Relaxed structures from a DFT study of monolayer ZrSe2 on a polar monolayer of α-In2Se3-type Ga2Se3; 1×1 on 1×1 cells, the polar layer strained to fit

They can include metastable forms, forms that only their symmetry keeps from distorting, and reference structures, such as a clean host or a free molecule. Many lattices were held, and may come from another functional.

A free-standing sheet (2 Se and 1 Zr atoms), relaxed in r2SCAN+rVV10 with the lattice free:
3
Lattice="3.2835 -1.8957 0 3.2835 1.8957 0 0 0 18" pbc="T T F"
Se 0 0 7.432
Zr 2.189 0 9
Se 4.378 0 10.568

A free-standing sheet (2 Ga and 3 Se atoms), relaxed in r2SCAN+rVV10:
5
Lattice="3.2835 -1.8957 0 3.2835 1.8957 0 0 0 21" pbc="T T F"
Se 0 0 7.362
Ga 2.189 0 8.488
Se 2.189 0 10.812
Ga 4.378 0 12.41
Se 0 0 13.638

A free-standing sheet (2 Se and 1 Zr atoms), relaxed in rev-vdW-DF2 with the lattice free:
3
Lattice="3.2635 -1.8842 0 3.2635 1.8842 0 0 0 18" pbc="T T F"
Se 0 0 7.41
Zr 2.176 0 9
Se 4.351 0 10.59

A free-standing sheet (2 Ga and 3 Se atoms), relaxed in rev-vdW-DF2:
5
Lattice="3.2635 -1.8842 0 3.2635 1.8842 0 0 0 21" pbc="T T F"
Se 0 0 7.3
Ga 2.176 0 8.472
Se 2.176 0 10.823
Ga 4.351 0 12.432
Se 0 0 13.699

A free-standing sheet (2 Ga, 5 Se and 1 Zr atoms), loosely relaxed in rev-vdW-DF2:
8
Lattice="3.2635 -1.8842 0 3.2635 1.8842 0 0 0 27" pbc="T T F"
Se 4.351 0 6.88
Ga 0 0 8.051
Se 0 0 10.404
Ga 2.176 0 12.012
Se 4.351 0 13.284
Se 4.351 0 16.911
Zr 0 0 18.501
Se 2.176 0 20.092

A free-standing sheet (2 Ga, 5 Se and 1 Zr atoms), loosely relaxed in rev-vdW-DF2:
8
Lattice="3.2635 -1.8842 0 3.2635 1.8842 0 0 0 27" pbc="T T F"
Se 4.351 0 7.154
Ga 0 0 8.326
Se 0 0 10.679
Ga 2.176 0 12.284
Se 4.351 0 13.557
Se 2.176 0 16.684
Zr 4.351 0 18.281
Se 0 0 19.869

A free-standing sheet (2 Ga, 5 Se and 1 Zr atoms), loosely relaxed in rev-vdW-DF2:
8
Lattice="3.2635 -1.8842 0 3.2635 1.8842 0 0 0 27" pbc="T T F"
Se 4.351 0 7.187
Ga 0 0 8.359
Se 0 0 10.711
Ga 2.176 0 12.319
Se 4.351 0 13.588
Se 2.176 0 16.631
Zr 0 0 18.224
Se 4.351 0 19.815

A free-standing sheet (2 Ga, 5 Se and 1 Zr atoms), loosely relaxed in rev-vdW-DF2:
8
Lattice="3.2635 -1.8842 0 3.2635 1.8842 0 0 0 27" pbc="T T F"
Se 4.351 0 7.159
Ga 0 0 8.331
Se 0 0 10.683
Ga 2.176 0 12.291
Se 4.351 0 13.562
Se 0 0 16.675
Zr 4.351 0 18.272
Se 2.176 0 19.86

A free-standing sheet (2 Ga, 5 Se and 1 Zr atoms), loosely relaxed in rev-vdW-DF2:
8
Lattice="3.2635 -1.8842 0 3.2635 1.8842 0 0 0 27" pbc="T T F"
Se 4.351 0 6.884
Ga 0 0 8.056
Se 0 0 10.409
Ga 2.176 0 12.017
Se 4.351 0 13.289
Se 4.351 0 16.903
Zr 2.176 0 18.494
Se 0 0 20.084

A free-standing sheet (2 Ga, 5 Se and 1 Zr atoms), relaxed in r2SCAN+rVV10:
8
Lattice="3.2835 -1.8957 0 3.2835 1.8957 0 0 0 27" pbc="T T F"
Se 4.378 0 7.248
Ga 0 0 8.373
Se 0 0 10.698
Ga 2.189 0 12.295
Se 4.378 0 13.524
Se 0 0 16.634
Zr 2.189 0 18.205
Se 4.378 0 19.773

A free-standing sheet (2 Ga, 5 Se and 1 Zr atoms), loosely relaxed in rev-vdW-DF2:
8
Lattice="3.2635 -1.8842 0 3.2635 1.8842 0 0 0 27" pbc="T T F"
Se 2.176 0 7.167
Ga 0 0 8.438
Se 4.351 0 10.046
Ga 4.351 0 12.403
Se 2.176 0 13.571
Se 4.351 0 16.655
Zr 0 0 18.253
Se 2.176 0 19.843

A free-standing sheet (2 Ga, 5 Se and 1 Zr atoms), loosely relaxed in rev-vdW-DF2:
8
Lattice="3.2635 -1.8842 0 3.2635 1.8842 0 0 0 27" pbc="T T F"
Se 2.176 0 6.845
Ga 0 0 8.114
Se 4.351 0 9.723
Ga 4.351 0 12.076
Se 2.176 0 13.248
Se 2.176 0 16.966
Zr 4.351 0 18.558
Se 0 0 20.148

A free-standing sheet (2 Ga, 5 Se and 1 Zr atoms), loosely relaxed in rev-vdW-DF2:
8
Lattice="3.2635 -1.8842 0 3.2635 1.8842 0 0 0 27" pbc="T T F"
Se 2.176 0 7.141
Ga 0 0 8.414
Se 4.351 0 10.02
Ga 4.351 0 12.38
Se 2.176 0 13.547
Se 0 0 16.695
Zr 2.176 0 18.296
Se 4.351 0 19.883

A free-standing sheet (2 Ga, 5 Se and 1 Zr atoms), loosely relaxed in rev-vdW-DF2:
8
Lattice="3.2635 -1.8842 0 3.2635 1.8842 0 0 0 27" pbc="T T F"
Se 2.176 0 6.844
Ga 0 0 8.113
Se 4.351 0 9.722
Ga 4.351 0 12.075
Se 2.176 0 13.247
Se 2.176 0 16.968
Zr 0 0 18.56
Se 4.351 0 20.15

A free-standing sheet (2 Ga, 5 Se and 1 Zr atoms), loosely relaxed in rev-vdW-DF2:
8
Lattice="3.2635 -1.8842 0 3.2635 1.8842 0 0 0 27" pbc="T T F"
Se 2.176 0 7.128
Ga 0 0 8.4
Se 4.351 0 10.007
Ga 4.351 0 12.365
Se 2.176 0 13.534
Se 4.351 0 16.719
Zr 2.176 0 18.318
Se 0 0 19.905

A free-standing sheet (2 Ga, 5 Se and 1 Zr atoms), relaxed in r2SCAN+rVV10:
8
Lattice="3.2835 -1.8957 0 3.2835 1.8957 0 0 0 27" pbc="T T F"
Se 2.189 0 7.235
Ga 0 0 8.464
Se 4.378 0 10.061
Ga 4.378 0 12.387
Se 2.189 0 13.51
Se 0 0 16.654
Zr 4.378 0 18.225
Se 2.189 0 19.793

A free-standing sheet (2 Ga, 5 Se and 1 Zr atoms), relaxed in rev-vdW-DF2:
8
Lattice="3.2635 -1.8842 0 3.2635 1.8842 0 0 0 27" pbc="T T F"
Se 4.351 0 7.203
Ga 0 0 8.375
Se 0 0 10.727
Ga 2.176 0 12.335
Se 4.351 0 13.605
Se 0 0 16.602
Zr 2.176 0 18.198
Se 4.351 0 19.788

A free-standing sheet (2 Ga, 5 Se and 1 Zr atoms), relaxed in rev-vdW-DF2:
8
Lattice="3.2635 -1.8842 0 3.2635 1.8842 0 0 0 27" pbc="T T F"
Se 2.176 0 7.184
Ga 0 0 8.455
Se 4.351 0 10.064
Ga 4.351 0 12.421
Se 2.176 0 13.588
Se 0 0 16.627
Zr 4.351 0 18.224
Se 2.176 0 19.814

A free-standing sheet (2 Se and 1 Zr atoms), relaxed in optB86b-vdW with the lattice free:
3
Lattice="3.2589 -1.8815 0 3.2589 1.8815 0 0 0 18" pbc="T T F"
Se 0 0 7.408
Zr 2.173 0 9
Se 4.345 0 10.592

A free-standing sheet (2 Ga and 3 Se atoms), relaxed in optB86b-vdW:
5
Lattice="3.2589 -1.8815 0 3.2589 1.8815 0 0 0 21" pbc="T T F"
Se 0 0 7.302
Ga 2.173 0 8.475
Se 2.173 0 10.823
Ga 4.345 0 12.43
Se 0 0 13.697

A free-standing sheet (2 Ga, 5 Se and 1 Zr atoms), relaxed in optB86b-vdW:
8
Lattice="3.2589 -1.8815 0 3.2589 1.8815 0 0 0 27" pbc="T T F"
Se 4.345 0 7.2
Ga 0 0 8.372
Se 0 0 10.722
Ga 2.173 0 12.329
Se 4.345 0 13.598
Se 0 0 16.603
Zr 2.173 0 18.2
Se 4.345 0 19.793

A free-standing sheet (2 Ga, 5 Se and 1 Zr atoms), relaxed in optB86b-vdW:
8
Lattice="3.2589 -1.8815 0 3.2589 1.8815 0 0 0 27" pbc="T T F"
Se 2.173 0 7.182
Ga 0 0 8.454
Se 4.345 0 10.06
Ga 4.345 0 12.415
Se 2.173 0 13.582
Se 0 0 16.624
Zr 4.345 0 18.224
Se 2.173 0 19.816
